Relaxed structures from a DFT study of one Rh atom on free-standing pristine monolayer 1T-SnS2

They can include metastable forms and reference structures, such as a clean host or a free molecule. Learned potentials proposed many of the starting structures, and made any amorphous part.

A slab (RhS32Sn16, net moment 3 μB), relaxed in r2SCAN+rVV10:
49
Lattice="14.6204 0 0 -7.3102 12.6617 0 0 0 17" pbc="T T F"
S 1.062 2.727 6.869
S 11.753 2.725 6.864
S 6.406 11.984 6.862
S -0.908 5.838 7.039
S 10.034 5.81 7.039
S -2.728 8.978 7.028
S 8.219 8.952 7.038
S -4.536 12.124 7.037
S 4.565 2.631 7.101
S 8.225 2.629 7.089
S 2.731 5.807 7.102
S 6.375 5.793 7.076
S 0.929 8.981 7.07
S 4.559 8.976 7.088
S -0.897 12.144 7.069
S 2.725 12.127 7.077
Sn -0.902 1.591 7.691
Sn 8.215 4.749 8.534
Sn -2.751 4.807 8.494
Sn -4.558 7.922 8.498
Sn -0.912 7.936 8.516
Sn 6.39 7.908 8.534
Sn -6.352 11.043 8.491
Sn -2.723 11.073 8.515
Sn 0.912 11.08 8.548
Sn 2.754 1.549 8.56
Sn 6.399 1.575 8.558
Sn 10.042 1.571 8.557
Sn 4.554 4.741 8.562
Sn 0.889 4.779 8.561
Sn 2.734 7.923 8.559
Sn 4.552 11.079 8.556
S 4.595 0.51 10.012
S 8.209 0.52 10.025
S 11.848 0.51 10.041
S 2.699 3.67 10.009
S 6.395 3.694 10.012
S 10.079 3.71 9.969
S -2.756 6.905 9.969
S 0.91 6.893 10.013
S 4.568 6.859 10.012
S 8.232 6.865 9.977
S -4.538 9.992 9.968
S -0.912 10.027 9.995
S 2.725 10.018 10.026
S 6.423 10.043 9.967
S 1.057 0.335 10.087
Rh -0.797 1.653 10.138
S -1.009 3.921 10.093

A slab (RhS32Sn16, net moment 3 μB), relaxed in r2SCAN+rVV10:
49
Lattice="14.6204 0 0 -7.3102 12.6617 0 0 0 17" pbc="T T F"
S 1.049 2.71 6.867
S 11.742 2.713 6.862
S 6.398 11.968 6.871
S 4.579 2.656 7.041
S 8.207 2.657 7.038
S -4.546 12.117 7.041
S -0.916 12.124 7.03
S 2.711 12.116 7.037
S -0.916 5.829 7.08
S 2.729 5.814 7.093
S 6.393 5.834 7.08
S 10.058 5.816 7.091
S -2.741 8.955 7.074
S 0.91 8.954 7.074
S 4.56 8.981 7.104
S 8.229 8.981 7.104
Sn 13.703 1.575 7.692
Sn 2.793 1.568 8.496
Sn 6.394 1.575 8.5
Sn 9.994 1.569 8.488
Sn 4.569 4.762 8.538
Sn 8.218 4.763 8.537
Sn -2.726 11.073 8.519
Sn 0.895 11.073 8.517
Sn -2.738 4.771 8.558
Sn 0.904 4.768 8.562
Sn -4.561 7.922 8.563
Sn -0.916 7.921 8.554
Sn 2.729 7.922 8.563
Sn 6.394 7.937 8.565
Sn -6.361 11.09 8.563
Sn 4.529 11.091 8.56
S 4.613 0.525 9.971
S 8.178 0.523 9.969
S -0.922 3.736 10.044
S 2.739 3.666 9.973
S 6.395 3.689 9.979
S 10.051 3.667 9.967
S -2.742 6.882 10.03
S 0.912 6.882 10.031
S 4.567 6.866 10.016
S 8.222 6.866 10.015
S -4.541 10.017 10.016
S -0.915 10.028 9.999
S 2.709 10.018 10.016
S 6.396 10.08 10.011
S 1.157 0.498 10.096
S 11.64 0.511 10.082
Rh 13.708 1.453 10.138

A slab (RhS32Sn16, net moment 1 μB), relaxed in r2SCAN+rVV10:
49
Lattice="14.6204 0 0 -7.3102 12.6617 0 0 0 17" pbc="T T F"
S 6.432 12.157 6.327
S 0.963 2.686 6.437
S 11.901 2.686 6.436
S 4.589 8.967 6.437
S 8.274 8.967 6.436
S -4.506 12.156 6.436
S 2.748 12.156 6.436
S 4.642 2.683 6.468
S 8.221 2.682 6.468
S -0.878 5.811 6.469
S 2.783 5.822 6.486
S 6.432 5.782 6.468
S 10.081 5.822 6.484
S -2.719 8.998 6.468
S 0.962 8.998 6.469
S -0.878 12.164 6.484
Sn -0.879 1.62 7.79
Sn -6.349 11.094 7.79
Sn 4.591 11.094 7.79
Sn 2.835 1.639 7.899
Sn 10.029 1.639 7.898
Sn -2.701 4.779 7.943
Sn 0.944 4.779 7.945
Sn -4.524 7.937 7.943
Sn -0.879 7.936 7.936
Sn 2.767 7.936 7.945
Sn 6.432 7.869 7.899
Sn -2.702 11.093 7.943
Sn 0.944 11.093 7.943
Sn 6.432 1.598 7.961
Sn 4.598 4.774 7.963
Sn 8.266 4.774 7.962
S 0.8 0.465 9.399
S 4.615 0.536 9.417
S 8.248 0.536 9.417
S 12.063 0.464 9.399
S -0.879 3.692 9.37
S 2.77 3.732 9.418
S 6.432 3.715 9.417
S 10.093 3.732 9.417
S -2.718 6.875 9.41
S 0.96 6.875 9.411
S 4.587 6.878 9.418
S 8.277 6.878 9.417
S -4.555 10.059 9.369
S -0.879 10.06 9.41
S 2.797 10.059 9.369
S 6.431 10.218 9.399
Rh 6.434 12.156 10.673

A slab (RhS32Sn16, net moment 3 μB), relaxed in r2SCAN+rVV10:
49
Lattice="14.6204 0 0 -7.3102 12.6617 0 0 0 17" pbc="T T F"
S -4.375 12.043 6.818
S 0.768 2.704 6.868
S 4.646 2.694 6.854
S -0.933 5.8 6.94
S 2.734 5.811 6.916
S 6.403 5.816 6.943
S -2.712 8.894 6.924
S 8.244 8.901 6.895
S 0.934 8.958 6.909
S 4.572 8.986 6.923
S -0.848 12.122 6.922
S 2.746 12.155 6.935
S 6.314 12.208 6.896
S 8.2 2.645 6.983
S 11.879 2.644 7.024
S 10.038 5.824 7
Sn 2.705 1.849 8.067
Sn 8.033 10.996 8.16
Sn 6.375 1.552 8.444
Sn 0.881 4.798 8.403
Sn 4.574 4.798 8.398
Sn -0.883 7.887 8.397
Sn 2.743 7.924 8.37
Sn 6.373 7.902 8.41
Sn -2.596 10.961 8.354
Sn 0.954 11.072 8.39
Sn 4.534 11.096 8.405
Sn 10.017 1.592 8.454
Sn 13.665 1.609 8.545
Sn 8.216 4.755 8.45
Sn 11.854 4.77 8.464
Sn -4.555 7.946 8.486
Rh -4.815 12.365 9.277
S 2.734 3.7 9.789
S 6.405 10.026 9.818
S 8.202 0.512 9.891
S 11.78 0.509 9.914
S 6.355 3.699 9.873
S 10.02 3.705 9.922
S -0.925 3.783 9.918
S -2.725 6.878 9.905
S 0.943 6.86 9.87
S 4.549 6.872 9.873
S 8.199 6.878 9.893
S -0.816 9.969 9.856
S 2.763 10.011 9.867
S 4.731 0.372 9.972
S -4.364 9.955 10.014
S 0.552 0.556 10.182

A slab (RhS32Sn16, net moment 3 μB), relaxed in r2SCAN+rVV10:
49
Lattice="14.6204 0 0 -7.3102 12.6617 0 0 0 17" pbc="T T F"
S 0.919 3.113 6.042
S 4.964 2.792 6.544
S 2.833 6.018 6.794
S -1.095 5.82 6.948
S -4.412 12.125 6.866
Sn 2.755 1.972 6.993
S 6.495 5.933 7.07
S -2.823 8.915 7.118
S 0.908 9.009 7.055
S -0.842 12.077 7.053
S 8.25 2.598 7.165
S 10.018 5.794 7.175
S 4.666 9.055 7.248
S 2.772 12.164 7.303
S 11.929 2.459 7.461
S 8.197 9.187 7.497
S 14.518 0.108 7.83
Sn 0.926 4.75 7.975
Sn 4.571 4.803 8.255
Sn 6.287 1.528 8.475
Sn -0.913 7.869 8.492
Sn 2.734 7.923 8.48
Sn -2.703 11.043 8.497
Sn 8.186 4.708 8.604
Sn 11.852 4.662 8.604
Sn 0.895 11.066 8.611
Sn 10.046 7.847 8.7
Sn 6.374 7.889 8.732
Sn 9.97 1.588 8.765
Rh 2.024 0.461 8.907
Sn 4.485 11.053 8.936
S 2.666 3.401 9.23
Sn 8.188 10.881 9.435
Sn 13.59 1.463 9.609
S 4.288 0.466 9.825
S 0.939 6.677 9.77
S 6.189 3.65 9.876
S -0.705 3.831 9.968
S 4.462 6.711 9.963
S -2.681 6.765 10.039
S -0.917 9.939 9.999
S 8.016 0.513 10.087
S 8.183 6.768 10.141
S 2.611 9.901 10.146
S 9.969 3.721 10.156
S -4.337 9.848 10.268
S 6.302 9.793 10.517
S 11.545 0.544 10.578
S 0.855 0.501 10.958

A slab (RhS32Sn16, net moment 3 μB), relaxed in r2SCAN+rVV10:
49
Lattice="14.6204 0 0 -7.3102 12.6617 0 0 0 17" pbc="T T F"
S -4.513 12.164 6.041
S -0.585 12.12 6.423
S 4.661 2.872 6.483
S 0.678 2.815 6.732
S 0.993 8.943 6.845
S 8.349 2.762 6.854
S 2.779 5.896 6.859
S 2.945 12.151 6.913
S 11.879 2.724 7.002
S -0.978 5.899 6.961
S 6.499 5.953 7.037
S -2.954 8.834 7.032
S 4.772 9.014 7.125
S 10.022 5.986 7.229
S 6.673 12.197 7.177
Sn -2.628 11.201 7.392
Sn 2.774 1.783 7.563
S 8.296 9.262 7.77
Sn 6.476 1.611 8.066
Rh -5.682 12.204 8.094
Sn 0.992 11.076 8.235
Sn 0.916 4.817 8.3
Sn 4.587 4.775 8.268
Sn 10.067 1.598 8.389
Sn -0.891 8.002 8.397
Sn 2.776 7.956 8.396
Sn 13.665 1.621 8.503
Sn 8.227 4.74 8.519
Sn -2.746 4.795 8.508
Sn 4.675 11.137 8.526
Sn 6.39 7.861 8.746
Sn 10.035 7.913 9.024
S -3.557 12.557 9.17
S 2.765 3.477 9.502
S -0.969 10.205 9.539
S 8.188 0.5 9.698
S 6.295 3.61 9.752
S 0.943 6.87 9.826
S 2.711 10.066 9.835
S 11.803 0.588 9.948
S -0.836 3.748 9.882
S 10.053 3.655 9.944
S 4.467 6.732 9.93
Sn 8.207 10.691 10.006
S 0.753 0.539 10.135
S -2.565 6.843 10.052
S 8.129 6.645 10.205
S 5.997 9.872 10.457
S -4.578 9.55 10.959

A slab (RhS32Sn16, net moment 3 μB), relaxed in r2SCAN+rVV10:
49
Lattice="14.6204 0 0 -7.3102 12.6617 0 0 0 17" pbc="T T F"
S 11.002 0.023 6.79
Rh 13.182 1.282 6.937
S 4.478 2.619 6.892
S 8.185 2.683 6.935
S 11.699 3.021 6.928
S 2.678 5.737 6.892
S 0.896 8.866 6.851
S 4.585 8.917 6.936
S 6.637 11.789 6.928
S -1.013 12.173 6.85
S 0.63 2.476 6.981
S -0.983 5.813 7.019
S 6.391 5.802 6.957
S -2.773 8.952 7.021
S -4.596 12.073 7.019
S 10.011 5.855 7.072
S 8.247 8.911 7.072
Sn 6.365 1.585 8.332
Sn 2.726 7.888 8.333
Sn 0.89 11.067 8.301
Sn 2.678 1.547 8.369
Sn 10.06 1.705 8.431
Sn 0.849 4.715 8.37
Sn 4.525 4.725 8.354
Sn -0.894 7.931 8.419
Sn 4.677 11.028 8.431
Sn -2.718 11.09 8.418
Sn 8.173 4.754 8.464
Sn 6.374 7.87 8.465
Sn 10.028 7.902 8.542
Sn -2.792 4.844 8.59
Sn -6.34 10.99 8.589
Sn 13.65 1.552 9.354
S 4.56 0.544 9.844
S 8.247 0.586 9.776
S 2.658 3.647 9.807
S 0.922 6.845 9.845
S 2.801 10.018 9.777
S -0.846 10.066 9.845
S 6.318 3.657 9.851
S 4.497 6.812 9.852
S 9.983 3.727 9.991
S 8.168 6.828 9.981
S -2.711 6.933 10
S -4.491 10.016 9.999
S 6.39 9.951 9.991
S 1.044 0.454 10.145
S -0.914 3.845 10.146
S 11.705 0.428 10.21

A slab (RhS32Sn16, net moment 1 μB), relaxed in r2SCAN+rVV10:
49
Lattice="14.6204 0 0 -7.3102 12.6617 0 0 0 17" pbc="T T F"
Rh 11.877 0.528 6.327
S 11.877 2.467 7.6
S 0.891 2.627 7.631
S 4.567 2.625 7.59
S 8.243 2.627 7.631
S -0.899 5.808 7.586
S 2.728 5.811 7.589
S 6.407 5.81 7.589
S 10.033 5.808 7.586
S -2.743 8.97 7.59
S 0.917 8.953 7.586
S 4.568 8.993 7.629
S 8.217 8.953 7.585
S -4.559 12.148 7.586
S -0.927 12.148 7.586
S 2.888 12.22 7.601
S 6.245 12.221 7.6
Sn -0.909 7.911 9.044
Sn 10.043 7.912 9.044
Sn -2.744 11.088 9.044
Sn 2.744 1.593 9.057
Sn 6.39 1.593 9.057
Sn 0.922 4.749 9.056
Sn 4.567 4.749 9.062
Sn 8.212 4.748 9.056
Sn -2.744 4.816 9.104
Sn 2.746 7.907 9.055
Sn 6.389 7.905 9.055
Sn -6.341 11.046 9.104
Sn 0.853 11.047 9.105
Sn -0.903 1.591 9.21
Sn 10.038 1.59 9.21
Sn 4.567 11.065 9.209
S 4.567 0.523 10.518
S 2.727 3.687 10.531
S 6.407 3.687 10.531
S -2.743 6.902 10.536
S 0.908 6.863 10.517
S 4.567 6.873 10.53
S 8.227 6.862 10.517
S -4.533 10.003 10.537
S -0.953 10.003 10.537
S 0.94 0.531 10.565
S 8.194 0.531 10.565
S -0.9 3.718 10.564
S 10.034 3.717 10.564
S 2.727 9.999 10.564
S 6.407 9.998 10.564
S 11.877 0.528 10.673

A slab (RhS32Sn16, net moment 3 μB), relaxed in r2SCAN+rVV10:
49
Lattice="14.6204 0 0 -7.3102 12.6617 0 0 0 17" pbc="T T F"
S 8.243 8.829 6.864
S -4.411 12.234 6.869
S 6.278 12.233 6.863
S 0.928 2.685 7.039
S 11.87 2.656 7.039
S -0.893 5.824 7.03
S 10.056 5.799 7.039
S -2.701 8.97 7.039
S 8.211 2.639 7.077
S 4.567 2.653 7.102
S 2.765 5.828 7.071
S 6.395 5.822 7.09
S 0.939 8.989 7.071
S 4.561 8.972 7.077
S -0.909 12.138 7.102
S 2.749 12.137 7.089
Sn -6.377 11.099 7.69
Sn 10.05 1.595 8.535
Sn -0.916 1.654 8.493
Sn -2.722 4.768 8.499
Sn 0.924 4.782 8.517
Sn 8.226 4.754 8.535
Sn -4.516 7.889 8.493
Sn -0.887 7.918 8.517
Sn 2.725 1.625 8.561
Sn 6.39 1.588 8.562
Sn 4.57 4.769 8.56
Sn 2.748 7.926 8.55
Sn 6.388 7.925 8.557
Sn -2.72 11.057 8.561
Sn 0.925 11.082 8.559
Sn 4.568 11.079 8.556
S 4.535 0.516 10.009
S 8.23 0.54 10.012
S 11.915 0.556 9.968
S 2.745 3.739 10.014
S 6.403 3.705 10.012
S 10.067 3.711 9.978
S -0.92 3.75 9.97
S -2.703 6.837 9.97
S 0.924 6.873 9.997
S 4.562 6.864 10.027
S 8.259 6.888 9.969
S -0.88 10.018 10.014
S 2.735 10.028 10.026
S 6.373 10.019 10.041
S 0.826 0.764 10.09
S -4.415 9.842 10.09
Rh -6.271 11.16 10.137

A slab (RhS32Sn16, net moment 3 μB), relaxed in r2SCAN+rVV10:
49
Lattice="14.6204 0 0 -7.3102 12.6617 0 0 0 17" pbc="T T F"
S -4.448 12.068 6.581
S -2.703 8.892 6.707
S 0.971 8.939 6.723
S -0.824 12.145 6.708
S 4.573 2.617 6.77
S 8.222 2.652 6.792
S -0.895 5.76 6.793
S 2.743 5.773 6.793
S 6.394 5.809 6.812
S 10.042 5.803 6.791
S 4.599 8.988 6.793
S 8.246 8.981 6.77
S 2.791 12.144 6.793
S 0.814 2.594 6.891
S 11.899 2.63 6.901
S 6.388 12.248 6.891
Sn 2.736 1.566 8.094
Sn -2.647 11.028 8.091
Sn -6.381 11.097 8.095
Sn 6.398 1.566 8.224
Sn -4.55 7.927 8.223
Sn -0.866 7.887 8.196
Sn 2.761 7.906 8.226
Sn 0.964 11.055 8.197
Sn 10.013 1.588 8.289
Sn 0.919 4.741 8.309
Sn -2.762 4.784 8.289
Sn 4.557 4.754 8.28
Sn 8.215 4.758 8.272
Sn 6.388 7.926 8.281
Sn 4.581 11.084 8.309
Sn 13.63 1.631 8.509
S -0.832 9.98 9.614
S 4.655 0.316 9.737
S 8.167 0.505 9.704
S 2.764 3.648 9.697
S 6.378 3.667 9.711
S 10.014 3.719 9.745
S -2.747 6.925 9.702
S 0.945 6.862 9.71
S 4.57 6.861 9.731
S 8.241 6.893 9.712
S 2.758 10 9.71
S 6.45 10.033 9.697
S -4.34 10.061 9.737
S 11.714 0.505 9.817
S -0.973 3.852 9.816
Rh -5.109 12.449 9.84
S 0.397 0.827 10.419

A slab (RhS32Sn16, net moment 3 μB), relaxed in r2SCAN+rVV10:
49
Lattice="14.6204 0 0 -7.3102 12.6617 0 0 0 17" pbc="T T F"
Rh 13.575 1.509 6.862
S 11.72 2.827 6.912
S 6.477 11.903 6.906
S 4.568 2.64 6.973
S 0.931 2.652 6.958
S 8.183 2.652 6.985
S -0.956 5.78 7.032
S 2.741 5.804 6.974
S 6.379 5.794 7.003
S 10.006 5.83 7.03
S 4.557 8.93 6.984
S 8.223 8.917 7.027
S -2.764 8.958 7.019
S 0.9 8.963 6.986
S -4.612 12.113 7.029
S -0.926 12.128 6.985
S 2.769 12.152 6.989
Sn 2.734 1.589 8.442
Sn 6.379 1.586 8.439
Sn 10.023 1.612 8.439
Sn 0.915 4.744 8.445
Sn 4.554 4.741 8.45
Sn 2.733 7.901 8.439
Sn 4.579 11.044 8.437
Sn 0.913 11.081 8.437
Sn 8.191 4.751 8.483
Sn 11.819 4.779 8.509
Sn -0.924 7.914 8.464
Sn 6.379 7.886 8.481
Sn 10.026 7.901 8.498
Sn 8.218 11.014 8.504
Sn -2.748 11.074 8.462
Sn 13.68 1.57 9.31
S 4.553 0.531 9.908
S 8.212 0.53 9.897
S 2.743 3.695 9.923
S 6.364 3.678 9.928
S 0.908 6.848 9.911
S 4.538 6.841 9.927
S -0.909 10.03 9.921
S 2.736 10.016 9.896
S 10.003 3.698 9.962
S 8.196 6.845 9.968
S -2.753 6.871 9.96
S -4.567 10.012 9.958
S 6.375 9.983 9.959
S 1.026 0.435 10.134
S 11.715 0.434 10.129
S -0.939 3.838 10.137
